Relaxed structures from a DFT study of interstitial B at the Σ5 (310)[001] symmetric tilt grain boundary in CsCl-type RuAl

They can include metastable forms and reference structures, such as a clean host or a free molecule. Learned potentials proposed many of the starting structures, and made any amorphous part.

A periodic cell (Al78BRu78), relaxed in r2SCAN with the first 24 atoms held:
157
Lattice="8.9491 0 0 0 9.4332 0 0 0 25.0331" pbc="T T T"
Ru 1.492 8.683 0.612
Ru 4.475 8.683 0.612
Ru 7.458 8.683 0.612
Al 0 4.099 0.861
Al 2.983 4.099 0.861
Al 5.966 4.099 0.861
Ru 1.492 5.923 1.692
Ru 4.475 5.923 1.692
Ru 7.458 5.923 1.692
Al 0 0.98 1.961
Al 2.983 0.98 1.961
Al 5.966 0.98 1.961
Al 0 8.631 23.527
Al 2.983 8.631 23.527
Al 5.966 8.631 23.527
Ru 1.492 3.82 23.87
Ru 4.475 3.82 23.87
Ru 7.458 3.82 23.87
Al 0 1.786 24.472
Al 2.983 1.786 24.472
Al 5.966 1.786 24.472
Ru 0 6.539 24.729
Ru 2.983 6.539 24.729
Ru 5.966 6.539 24.729
Ru 1.492 2.966 2.541
Ru 4.475 2.967 2.543
Ru 7.458 2.967 2.543
Al 0.001 7.762 2.623
Al 2.982 7.762 2.623
Al 5.966 7.762 2.622
Al 0 4.825 3.617
Al 2.983 4.826 3.617
Al 5.966 4.826 3.617
Ru 1.492 0.122 3.689
Ru 4.475 0.12 3.685
Ru 7.457 0.12 3.685
Al 0.003 2.055 4.537
Al 2.982 2.055 4.537
Al 5.967 2.054 4.537
Ru 1.491 6.746 4.475
Ru 4.474 6.747 4.472
Ru 7.458 6.747 4.472
Ru 1.492 3.907 5.484
Ru 4.477 3.904 5.484
Ru 7.457 3.905 5.484
Al 0.002 8.593 5.545
Al 2.982 8.593 5.545
Al 5.967 8.592 5.545
Al 2.992 5.847 6.345
Al 8.943 5.847 6.345
Al 5.967 5.851 6.34
Ru 1.493 1.088 6.445
Ru 4.473 1.082 6.433
Ru 7.462 1.082 6.433
Al 2.989 2.937 7.387
Al 5.968 2.931 7.39
Al 8.947 2.938 7.387
Ru 1.493 7.681 7.402
Ru 4.475 7.68 7.403
Ru 7.46 7.681 7.403
Ru 1.494 4.901 8.19
Ru 4.496 4.895 8.206
Ru 7.441 4.895 8.206
Al 0.009 0.173 8.319
Al 2.978 0.174 8.319
Al 5.968 0.167 8.305
Al 0.005 6.691 9.282
Al 2.982 6.691 9.282
Al 5.968 6.681 9.291
Ru 1.494 2.074 9.4
Ru 4.473 2.054 9.361
Ru 7.465 2.054 9.361
Al 2.993 4.067 9.919
Al 8.944 4.067 9.919
Al 5.968 4.007 10.025
Ru 1.494 8.55 10.194
Ru 4.473 8.542 10.181
Ru 7.463 8.542 10.181
Al 5.969 0.847 11.003
Al 3.001 0.859 11.06
Al 8.936 0.858 11.06
Ru 1.493 5.665 11.312
Ru 4.475 5.706 11.31
Ru 7.462 5.704 11.311
Al 0.013 7.702 11.979
Al 2.974 7.702 11.979
Al 5.969 7.724 11.972
Ru 3.3 3.06 12.059
Ru 8.636 3.06 12.059
Ru 5.968 2.894 12.248
B 1.493 2.136 12.301
Ru 1.494 0.224 13.134
Ru 4.516 0.668 13.149
Ru 7.421 0.665 13.149
Al 3.004 5.277 13.365
Al 5.968 5.293 13.358
Al 8.934 5.278 13.365
Ru 1.494 3.386 14.12
Ru 4.493 3.438 14.288
Ru 7.444 3.439 14.287
Al 3.084 8.334 14.527
Al 8.853 8.334 14.527
Al 5.968 8.371 14.515
Ru 1.494 6.41 15.037
Al 0.007 1.58 15.133
Al 2.98 1.58 15.133
Ru 4.492 6.373 15.094
Ru 7.445 6.373 15.093
Al 5.969 1.602 15.181
Al 0.027 4.546 16.127
Al 2.961 4.546 16.127
Al 5.968 4.544 16.175
Ru 1.494 9.242 16.195
Ru 4.488 9.265 16.251
Ru 7.449 9.265 16.251
Ru 1.493 2.638 16.982
Ru 4.466 2.643 17.026
Ru 7.471 2.643 17.026
Al 0.007 7.331 17.075
Al 2.98 7.332 17.075
Al 5.968 7.324 17.088
Ru 1.493 5.497 18.002
Ru 4.467 5.494 18.018
Ru 7.468 5.494 18.018
Al 0.018 0.82 18.077
Al 2.968 0.821 18.077
Al 5.968 0.834 18.101
Al 0.013 3.584 18.891
Al 2.972 3.584 18.891
Al 5.967 3.586 18.899
Ru 1.492 8.339 18.965
Ru 4.472 8.341 18.964
Ru 7.462 8.341 18.964
Ru 1.492 1.767 19.936
Ru 4.469 1.77 19.94
Ru 7.465 1.771 19.94
Al 0.003 6.501 19.916
Al 2.982 6.501 19.916
Al 5.967 6.5 19.914
Ru 1.492 4.58 20.765
Ru 4.473 4.576 20.765
Ru 7.459 4.576 20.765
Al 0.003 9.285 20.826
Al 2.982 9.285 20.826
Al 5.967 9.287 20.824
Al 0.004 2.808 21.82
Al 2.98 2.808 21.82
Al 5.967 2.807 21.819
Ru 1.492 7.426 21.88
Ru 4.476 7.427 21.879
Ru 7.457 7.427 21.879
Al 0 5.471 22.534
Al 2.984 5.471 22.534
Al 5.966 5.47 22.533
Ru 1.492 0.943 22.704
Ru 4.475 0.943 22.704
Ru 7.458 0.943 22.704

A periodic cell (Al78BRu78), relaxed in r2SCAN with the first 24 atoms held:
157
Lattice="8.9491 0 0 0 9.4332 0 0 0 25.0331" pbc="T T T"
Ru 1.492 8.683 0.612
Ru 4.475 8.683 0.612
Ru 7.458 8.683 0.612
Al 0 4.099 0.861
Al 2.983 4.099 0.861
Al 5.966 4.099 0.861
Ru 1.492 5.923 1.692
Ru 4.475 5.923 1.692
Ru 7.458 5.923 1.692
Al 0 0.98 1.961
Al 2.983 0.98 1.961
Al 5.966 0.98 1.961
Al 0 8.631 23.527
Al 2.983 8.631 23.527
Al 5.966 8.631 23.527
Ru 1.492 3.82 23.87
Ru 4.475 3.82 23.87
Ru 7.458 3.82 23.87
Al 0 1.786 24.472
Al 2.983 1.786 24.472
Al 5.966 1.786 24.472
Ru 0 6.539 24.729
Ru 2.983 6.539 24.729
Ru 5.966 6.539 24.729
Ru 1.492 2.959 2.54
Ru 4.475 2.959 2.54
Ru 7.458 2.959 2.54
Al 0.001 7.752 2.63
Al 2.983 7.752 2.63
Al 5.966 7.752 2.629
Al 0.001 4.81 3.619
Al 2.983 4.81 3.619
Al 5.966 4.811 3.616
Ru 1.492 0.103 3.683
Ru 4.475 0.103 3.683
Ru 7.457 0.104 3.683
Al 2.986 2.036 4.532
Al 5.967 2.031 4.537
Al 8.948 2.036 4.532
Ru 1.492 6.719 4.482
Ru 4.475 6.719 4.481
Ru 7.458 6.719 4.481
Ru 1.492 3.876 5.484
Ru 4.477 3.876 5.481
Ru 7.457 3.876 5.481
Al 2.986 8.551 5.544
Al 5.966 8.556 5.545
Al 8.947 8.551 5.544
Ru 1.493 1.04 6.416
Ru 4.471 1.044 6.428
Ru 7.464 1.044 6.428
Al 0.001 5.798 6.363
Al 2.984 5.798 6.363
Al 5.967 5.801 6.358
Al 2.991 2.899 7.376
Al 5.968 2.895 7.38
Al 8.944 2.899 7.376
Ru 1.492 7.627 7.406
Ru 4.476 7.627 7.404
Ru 7.458 7.628 7.404
Ru 1.494 4.833 8.242
Ru 4.483 4.833 8.228
Ru 7.454 4.833 8.227
Al 0.002 0.111 8.299
Al 2.986 0.111 8.299
Al 5.968 0.118 8.296
Ru 1.494 1.99 9.34
Ru 4.482 1.995 9.345
Ru 7.455 1.995 9.345
Al 0.001 6.623 9.294
Al 2.986 6.623 9.294
Al 5.968 6.616 9.29
Al 5.969 3.946 10.019
Al 2.995 3.972 9.986
Al 8.941 3.973 9.984
Ru 1.494 8.49 10.199
Ru 4.483 8.486 10.179
Ru 7.454 8.486 10.179
Al 3.018 0.799 11.013
Al 5.969 0.823 11.014
Al 8.919 0.8 11.013
Ru 4.491 5.626 11.332
Ru 7.445 5.626 11.332
Ru 1.493 5.618 11.369
B 1.493 2.519 11.496
Al 3 7.652 11.963
Al 5.969 7.687 11.976
Al 8.936 7.653 11.964
Ru 3.321 2.943 12.172
Ru 8.615 2.944 12.169
Ru 5.967 2.918 12.261
Ru 1.495 0.786 13.081
Ru 4.498 0.682 13.154
Ru 7.441 0.679 13.153
Al 3.03 5.318 13.381
Al 5.969 5.349 13.398
Al 8.907 5.319 13.381
Ru 1.493 3.504 14.112
Ru 4.511 3.51 14.322
Ru 7.425 3.511 14.32
Al 5.969 8.416 14.513
Al 0.013 8.452 14.481
Al 2.974 8.453 14.481
Ru 1.494 6.473 15.021
Al 0.019 1.681 15.13
Al 2.967 1.681 15.13
Ru 4.471 6.464 15.093
Ru 7.466 6.464 15.095
Al 5.969 1.635 15.169
Al 0.038 4.612 16.132
Al 2.949 4.612 16.131
Al 5.968 4.643 16.187
Ru 1.494 9.329 16.211
Ru 4.468 9.323 16.22
Ru 7.469 9.323 16.22
Ru 1.494 2.703 16.997
Ru 4.475 2.703 17.018
Ru 7.461 2.704 17.018
Al 0.013 7.393 17.058
Al 2.974 7.394 17.058
Al 5.968 7.395 17.078
Ru 1.493 5.553 18.008
Ru 4.464 5.552 18.019
Ru 7.472 5.553 18.019
Al 0.005 0.877 18.076
Al 2.982 0.876 18.076
Al 5.968 0.871 18.079
Al 0.006 3.629 18.891
Al 2.979 3.629 18.891
Al 5.967 3.635 18.895
Ru 1.492 8.384 18.953
Ru 4.472 8.384 18.955
Ru 7.462 8.384 18.954
Ru 1.492 1.804 19.931
Ru 4.476 1.805 19.935
Ru 7.458 1.805 19.935
Al 0.003 6.539 19.917
Al 2.982 6.539 19.916
Al 5.967 6.536 19.911
Ru 1.492 4.606 20.762
Ru 4.474 4.603 20.763
Ru 7.459 4.603 20.763
Al 0.002 9.315 20.822
Al 2.982 9.315 20.822
Al 5.967 9.313 20.821
Al 0.002 2.824 21.82
Al 2.982 2.824 21.82
Al 5.967 2.825 21.822
Ru 1.492 7.446 21.873
Ru 4.475 7.446 21.872
Ru 7.458 7.446 21.872
Al 0.001 5.485 22.533
Al 2.983 5.485 22.533
Al 5.966 5.486 22.532
Ru 1.492 0.952 22.701
Ru 4.475 0.952 22.702
Ru 7.458 0.952 22.702

A periodic cell (Al78BRu78), relaxed in r2SCAN with the first 24 atoms held:
157
Lattice="8.9491 0 0 0 9.4332 0 0 0 25.0331" pbc="T T T"
Ru 1.492 8.683 0.612
Ru 4.475 8.683 0.612
Ru 7.458 8.683 0.612
Al 0 4.099 0.861
Al 2.983 4.099 0.861
Al 5.966 4.099 0.861
Ru 1.492 5.923 1.692
Ru 4.475 5.923 1.692
Ru 7.458 5.923 1.692
Al 0 0.98 1.961
Al 2.983 0.98 1.961
Al 5.966 0.98 1.961
Al 0 8.631 23.527
Al 2.983 8.631 23.527
Al 5.966 8.631 23.527
Ru 1.492 3.82 23.87
Ru 4.475 3.82 23.87
Ru 7.458 3.82 23.87
Al 0 1.786 24.472
Al 2.983 1.786 24.472
Al 5.966 1.786 24.472
Ru 0 6.539 24.729
Ru 2.983 6.539 24.729
Ru 5.966 6.539 24.729
Ru 1.486 2.97 2.537
Ru 4.469 2.969 2.538
Ru 7.453 2.97 2.537
Al 2.975 7.762 2.623
Al 5.96 7.763 2.619
Al 8.944 7.764 2.622
Al 2.971 4.835 3.613
Al 5.955 4.835 3.61
Al 8.935 4.836 3.61
Ru 1.483 0.126 3.683
Ru 4.466 0.121 3.681
Ru 7.448 0.126 3.681
Al 2.964 2.068 4.523
Al 5.956 2.067 4.524
Al 8.931 2.067 4.526
Ru 1.473 6.753 4.475
Ru 4.462 6.755 4.475
Ru 7.44 6.756 4.47
Ru 1.464 3.923 5.472
Ru 4.459 3.918 5.474
Ru 7.436 3.919 5.474
Al 2.959 8.6 5.54
Al 5.954 8.601 5.54
Al 8.927 8.602 5.537
Al 2.962 5.862 6.34
Al 8.899 5.856 6.347
Ru 1.46 1.103 6.415
Ru 4.455 1.099 6.402
Ru 7.435 1.103 6.427
Al 5.958 5.856 6.351
Al 2.953 2.968 7.345
Al 5.956 2.966 7.378
Al 8.902 2.966 7.379
Ru 1.455 7.695 7.393
Ru 4.454 7.701 7.394
Ru 7.433 7.699 7.403
Ru 1.439 4.929 8.18
Ru 4.454 4.928 8.191
Al 2.945 0.187 8.282
Al 5.951 0.194 8.295
Al 8.916 0.192 8.303
Ru 7.412 4.904 8.252
Ru 4.431 2.07 9.247
Ru 1.456 2.083 9.302
Al 2.951 6.739 9.264
Al 5.944 6.718 9.29
Al 8.914 6.712 9.296
Ru 7.426 2.094 9.406
Al 2.894 4.094 9.889
Al 5.865 4.029 10.042
Al 8.938 4.052 9.99
Ru 1.47 8.594 10.176
Ru 4.436 8.627 10.162
Ru 7.423 8.583 10.184
Al 5.884 0.932 11.014
Al 8.939 0.873 11.019
Al 2.913 0.995 11.031
Ru 4.433 5.847 11.234
Ru 1.487 5.742 11.299
Ru 7.446 5.65 11.358
Ru 3.821 3.134 11.839
Al 8.915 7.72 11.954
Al 2.95 7.801 11.976
Al 5.942 7.759 11.95
Ru 8.861 2.964 12.169
Ru 6.292 2.964 12.262
Ru 1.476 0.404 13.131
Ru 4.483 0.55 13.144
Ru 7.478 0.664 13.144
B 2.888 1.987 13.181
Al 3.074 5.253 13.299
Al 5.932 5.287 13.341
Al 0.068 5.269 13.353
Ru 1.626 3.357 14.143
Ru 4.583 3.374 14.307
Ru 7.562 3.426 14.349
Al 0 8.303 14.521
Al 3.04 8.328 14.528
Al 6.025 8.329 14.511
Ru 1.555 6.351 15.049
Ru 7.495 6.334 15.067
Ru 4.515 6.355 15.094
Al 0.076 1.556 15.155
Al 6.021 1.556 15.187
Al 3.033 1.567 15.341
Al 3.026 4.502 16.13
Al 0.093 4.539 16.157
Al 5.996 4.53 16.171
Ru 1.52 9.203 16.236
Ru 4.525 9.216 16.246
Ru 7.498 9.233 16.239
Ru 1.516 2.63 17.041
Ru 7.508 2.625 17.032
Ru 4.533 2.625 17.08
Al 0.036 7.293 17.077
Al 3.019 7.299 17.083
Al 6.008 7.298 17.083
Ru 1.535 5.475 18.02
Ru 4.505 5.473 18.026
Ru 7.497 5.474 18.019
Al 0.037 0.801 18.092
Al 3.009 0.8 18.096
Al 6.006 0.799 18.101
Al 0.028 3.574 18.918
Al 3.008 3.569 18.915
Al 6.007 3.575 18.925
Ru 1.519 8.319 18.972
Ru 4.502 8.32 18.971
Ru 7.488 8.319 18.966
Ru 1.516 1.752 19.945
Ru 7.484 1.752 19.948
Al 0.025 6.485 19.921
Al 3.006 6.488 19.926
Al 5.992 6.485 19.919
Ru 4.498 1.751 19.953
Ru 1.51 4.572 20.776
Ru 4.493 4.568 20.776
Ru 7.478 4.569 20.78
Al 0.02 9.271 20.829
Al 2.999 9.271 20.831
Al 5.987 9.271 20.828
Al 0.016 2.801 21.823
Al 2.994 2.802 21.824
Al 5.98 2.802 21.825
Ru 1.503 7.419 21.888
Ru 4.487 7.42 21.886
Ru 7.47 7.42 21.885
Al 0.015 5.466 22.54
Al 2.996 5.466 22.539
Al 5.978 5.467 22.539
Ru 1.497 0.94 22.707
Ru 4.48 0.939 22.708
Ru 7.463 0.939 22.708

A periodic cell (Al78BRu78), relaxed in r2SCAN with the first 24 atoms held:
157
Lattice="8.9491 0 0 0 9.4332 0 0 0 25.0331" pbc="T T T"
Ru 1.492 8.683 0.612
Ru 4.475 8.683 0.612
Ru 7.458 8.683 0.612
Al 0 4.099 0.861
Al 2.983 4.099 0.861
Al 5.966 4.099 0.861
Ru 1.492 5.923 1.692
Ru 4.475 5.923 1.692
Ru 7.458 5.923 1.692
Al 0 0.98 1.961
Al 2.983 0.98 1.961
Al 5.966 0.98 1.961
Al 0 8.631 23.527
Al 2.983 8.631 23.527
Al 5.966 8.631 23.527
Ru 1.492 3.82 23.87
Ru 4.475 3.82 23.87
Ru 7.458 3.82 23.87
Al 0 1.786 24.472
Al 2.983 1.786 24.472
Al 5.966 1.786 24.472
Ru 0 6.539 24.729
Ru 2.983 6.539 24.729
Ru 5.966 6.539 24.729
Ru 1.492 2.967 2.546
Ru 4.474 2.966 2.544
Ru 7.458 2.966 2.544
Al 0.002 7.757 2.63
Al 2.982 7.757 2.63
Al 5.966 7.757 2.63
Al 0 4.823 3.621
Al 2.984 4.823 3.621
Al 5.966 4.824 3.62
Ru 1.492 0.118 3.689
Ru 4.474 0.117 3.686
Ru 7.458 0.117 3.685
Al 0.001 2.053 4.536
Al 2.984 2.053 4.536
Al 5.967 2.054 4.533
Ru 1.491 6.736 4.487
Ru 4.474 6.737 4.484
Ru 7.458 6.737 4.484
Ru 1.492 3.901 5.49
Ru 4.477 3.9 5.49
Ru 7.457 3.9 5.491
Al 0.003 8.584 5.547
Al 2.982 8.584 5.547
Al 5.967 8.585 5.539
Ru 1.493 1.086 6.433
Ru 4.478 1.08 6.428
Ru 7.458 1.08 6.428
Al 2.989 5.828 6.371
Al 5.967 5.825 6.367
Al 8.946 5.828 6.371
Al 2.989 2.937 7.394
Al 5.968 2.926 7.4
Al 8.947 2.938 7.394
Ru 1.493 7.667 7.403
Ru 4.485 7.668 7.397
Ru 7.45 7.668 7.397
Ru 1.494 4.879 8.242
Ru 4.485 4.864 8.244
Ru 7.452 4.864 8.244
Al 2.996 0.161 8.289
Al 5.968 0.168 8.301
Al 8.941 0.161 8.288
Ru 1.494 2.046 9.348
Al 3.014 6.673 9.266
Al 5.968 6.653 9.292
Al 8.923 6.673 9.266
Ru 4.467 2.039 9.375
Ru 7.471 2.038 9.373
Al 0.003 4.022 10.015
Al 2.985 4.022 10.014
Al 5.97 3.992 10.043
Ru 1.494 8.549 10.138
Ru 4.485 8.525 10.171
Ru 7.453 8.525 10.17
Al 0.013 0.815 10.993
Al 2.976 0.816 10.993
Al 5.97 0.845 11.01
Ru 1.495 5.808 11.242
Ru 4.487 5.684 11.351
Ru 7.451 5.684 11.351
B 1.489 3.872 12.011
Al 2.997 7.746 11.971
Al 5.97 7.72 11.974
Al 8.941 7.746 11.971
Ru 3.256 2.877 12.157
Ru 8.674 2.874 12.157
Ru 5.965 2.917 12.256
Ru 1.494 0.554 13.099
Ru 4.488 0.628 13.131
Ru 7.448 0.617 13.131
Al 0.033 5.286 13.339
Al 2.954 5.285 13.339
Al 5.968 5.304 13.378
Ru 1.492 3.398 14.19
Ru 4.49 3.453 14.289
Ru 7.444 3.454 14.287
Al 0.011 8.381 14.503
Al 2.976 8.382 14.502
Al 5.967 8.374 14.504
Ru 4.463 6.406 15.049
Ru 7.472 6.405 15.049
Al 0.007 1.603 15.129
Al 2.978 1.603 15.13
Ru 1.494 6.403 15.064
Al 5.968 1.597 15.154
Al 0.024 4.565 16.135
Al 2.961 4.565 16.136
Al 5.967 4.593 16.168
Ru 1.493 9.275 16.224
Ru 4.475 9.274 16.218
Ru 7.461 9.273 16.218
Ru 1.493 2.659 17.015
Ru 4.475 2.663 17.01
Ru 7.459 2.664 17.01
Al 0.005 7.346 17.065
Al 2.981 7.346 17.065
Al 5.967 7.343 17.06
Ru 1.493 5.511 18.013
Ru 4.469 5.515 18.01
Ru 7.465 5.515 18.01
Al 0.002 0.84 18.077
Al 2.983 0.84 18.078
Al 5.967 0.84 18.076
Al 0 3.597 18.892
Al 2.984 3.597 18.893
Al 5.967 3.602 18.892
Ru 1.492 8.351 18.955
Ru 4.476 8.353 18.951
Ru 7.458 8.353 18.951
Ru 1.492 1.778 19.936
Ru 4.476 1.779 19.933
Ru 7.458 1.779 19.933
Al 0 6.514 19.915
Al 2.984 6.514 19.915
Al 5.966 6.511 19.909
Ru 1.492 4.586 20.762
Ru 4.474 4.585 20.763
Ru 7.458 4.586 20.763
Al 0 9.293 20.82
Al 2.983 9.293 20.82
Al 5.966 9.292 20.819
Al 0 2.813 21.819
Al 2.983 2.813 21.819
Al 5.967 2.813 21.819
Ru 1.492 7.433 21.876
Ru 4.475 7.434 21.875
Ru 7.458 7.433 21.875
Al 0.001 5.475 22.533
Al 2.983 5.476 22.533
Al 5.966 5.476 22.532
Ru 1.492 0.946 22.701
Ru 4.475 0.946 22.701
Ru 7.458 0.946 22.701

A periodic cell (Al78BRu78), relaxed in r2SCAN with the first 24 atoms held:
157
Lattice="8.9491 0 0 0 9.4332 0 0 0 25.0331" pbc="T T T"
Ru 1.492 8.683 0.612
Ru 4.475 8.683 0.612
Ru 7.458 8.683 0.612
Al 0 4.099 0.861
Al 2.983 4.099 0.861
Al 5.966 4.099 0.861
Ru 1.492 5.923 1.692
Ru 4.475 5.923 1.692
Ru 7.458 5.923 1.692
Al 0 0.98 1.961
Al 2.983 0.98 1.961
Al 5.966 0.98 1.961
Al 0 8.631 23.527
Al 2.983 8.631 23.527
Al 5.966 8.631 23.527
Ru 1.492 3.82 23.87
Ru 4.475 3.82 23.87
Ru 7.458 3.82 23.87
Al 0 1.786 24.472
Al 2.983 1.786 24.472
Al 5.966 1.786 24.472
Ru 0 6.539 24.729
Ru 2.983 6.539 24.729
Ru 5.966 6.539 24.729
Ru 1.492 2.964 2.533
Ru 4.475 2.965 2.535
Ru 7.458 2.965 2.536
Al 0 7.757 2.624
Al 2.984 7.757 2.624
Al 5.966 7.757 2.623
Al -0.001 4.822 3.614
Al 2.985 4.822 3.614
Al 5.967 4.822 3.614
Ru 1.492 0.114 3.678
Ru 4.475 0.114 3.678
Ru 7.458 0.115 3.678
Al 0.001 2.056 4.52
Al 2.984 2.057 4.52
Al 5.967 2.053 4.524
Ru 1.492 6.733 4.474
Ru 4.476 6.735 4.476
Ru 7.457 6.735 4.476
Ru 1.492 3.9 5.474
Ru 4.477 3.898 5.478
Ru 7.457 3.898 5.478
Al 2.986 8.579 5.53
Al 5.967 8.581 5.533
Al 8.948 8.579 5.53
Ru 1.493 1.08 6.402
Ru 4.472 1.082 6.406
Ru 7.464 1.082 6.406
Al 2.992 5.82 6.356
Al 5.968 5.821 6.364
Al 8.944 5.82 6.356
Al 0.003 2.937 7.375
Al 2.983 2.937 7.375
Al 5.968 2.933 7.38
Ru 1.493 7.658 7.377
Ru 4.476 7.664 7.385
Ru 7.46 7.664 7.385
Ru 1.494 4.879 8.229
Ru 4.474 4.863 8.238
Ru 7.463 4.864 8.239
Al 0.015 0.17 8.268
Al 2.974 0.17 8.268
Al 5.968 0.187 8.251
Ru 1.495 2.049 9.322
Ru 4.468 2.042 9.332
Ru 7.47 2.042 9.332
Al 5.968 6.641 9.271
Al 2.99 6.663 9.268
Al 8.947 6.663 9.268
Al 0.033 4.01 10.02
Al 2.956 4.01 10.02
Al 5.969 3.976 10.012
Ru 1.494 8.542 10.117
Ru 4.5 8.561 10.104
Ru 7.438 8.561 10.104
Al 0.037 0.874 10.992
Al 2.953 0.873 10.992
Al 5.969 0.879 10.98
Ru 4.472 5.647 11.33
Ru 7.465 5.646 11.331
Ru 1.494 5.854 11.371
Al 5.969 7.713 11.903
Al 3.133 7.777 11.877
Al 8.804 7.777 11.877
Ru 5.967 2.932 12.231
Ru 0.001 2.953 12.216
Ru 2.981 2.953 12.217
Ru 1.495 0.085 13.02
Ru 4.482 0.719 13.098
Ru 7.456 0.718 13.098
B 1.494 7.22 13.239
Al 0.005 5.396 13.394
Al 2.982 5.395 13.394
Al 5.967 5.358 13.393
Ru 1.492 3.527 14.197
Ru 4.462 3.501 14.243
Ru 7.472 3.502 14.244
Al 3.071 8.318 14.523
Al 8.865 8.318 14.523
Al 5.968 8.374 14.482
Al 0.035 1.605 15.077
Al 2.951 1.605 15.077
Al 5.968 1.648 15.124
Ru 1.494 6.412 15.198
Ru 4.496 6.386 15.171
Ru 7.441 6.386 15.17
Al 5.968 4.541 16.194
Al 0.004 4.555 16.193
Al 2.982 4.554 16.193
Ru 1.494 9.268 16.188
Ru 4.486 9.298 16.211
Ru 7.45 9.297 16.211
Ru 4.466 2.646 17.004
Ru 7.469 2.646 17.004
Ru 1.493 2.653 16.985
Al 2.991 7.371 17.122
Al 5.968 7.373 17.108
Al 8.943 7.371 17.122
Ru 4.476 5.512 18.049
Ru 7.459 5.512 18.049
Al 0.014 0.826 18.069
Al 2.971 0.826 18.069
Al 5.968 0.835 18.083
Ru 1.493 5.51 18.073
Al 0.002 3.584 18.895
Al 2.983 3.583 18.895
Al 5.967 3.586 18.893
Ru 1.492 8.354 18.982
Ru 4.476 8.361 18.976
Ru 7.457 8.36 18.976
Ru 1.492 1.774 19.935
Ru 4.472 1.776 19.931
Ru 7.461 1.776 19.931
Al 2.99 6.518 19.939
Al 5.967 6.516 19.932
Al 8.943 6.517 19.939
Ru 1.492 4.576 20.78
Ru 4.475 4.579 20.772
Ru 7.458 4.579 20.772
Al -0.001 9.297 20.833
Al 2.984 9.297 20.833
Al 5.967 9.3 20.832
Al 2.985 2.807 21.821
Al 5.967 2.806 21.817
Al 8.948 2.807 21.821
Ru 1.492 7.429 21.89
Ru 4.476 7.432 21.886
Ru 7.457 7.432 21.886
Al 2.986 5.471 22.539
Al 5.966 5.471 22.538
Al 8.947 5.471 22.539
Ru 1.492 0.945 22.706
Ru 4.475 0.945 22.706
Ru 7.458 0.945 22.707
